Relaxed structures from a DFT study of gaseous GeH3Ph; name: phenylgermane

They can include metastable forms and fragments. An ion may have rearranged or come apart. Learned potentials proposed many of the starting structures.

The neutral form of GeH3Ph (6 C, 1 Ge and 8 H atoms, singlet), relaxed in ωB97X-D3(BJ):
15
pbc="F F F"
Ge 1.868 -0.045 -1.694
H 3.222 0.204 -1.009
H 1.616 1.051 -2.743
H 1.928 -1.413 -2.394
C 0.445 -0.874 0.716
C -0.589 -0.852 1.654
C -1.654 0.038 1.498
C -1.681 0.905 0.405
C -0.644 0.88 -0.531
C 0.43 -0.009 -0.389
H 1.274 -1.576 0.851
H -0.563 -1.533 2.51
H -2.465 0.056 2.232
H -2.513 1.604 0.28
H -0.675 1.565 -1.385

The cation of GeH3Ph (6 C, 1 Ge and 8 H atoms, charge +1, doublet), relaxed in ωB97X-D3(BJ):
15
pbc="F F F"
Ge 1.908 -0.044 -1.727
H 3.168 0.251 -0.912
H 1.597 1.011 -2.783
H 1.907 -1.476 -2.264
C 0.447 -0.898 0.717
C -0.562 -0.886 1.645
C -1.635 0.034 1.483
C -1.677 0.941 0.376
C -0.665 0.926 -0.549
C 0.429 0.008 -0.411
H 1.282 -1.598 0.822
H -0.555 -1.568 2.499
H -2.446 0.051 2.219
H -2.517 1.635 0.284
H -0.683 1.613 -1.399
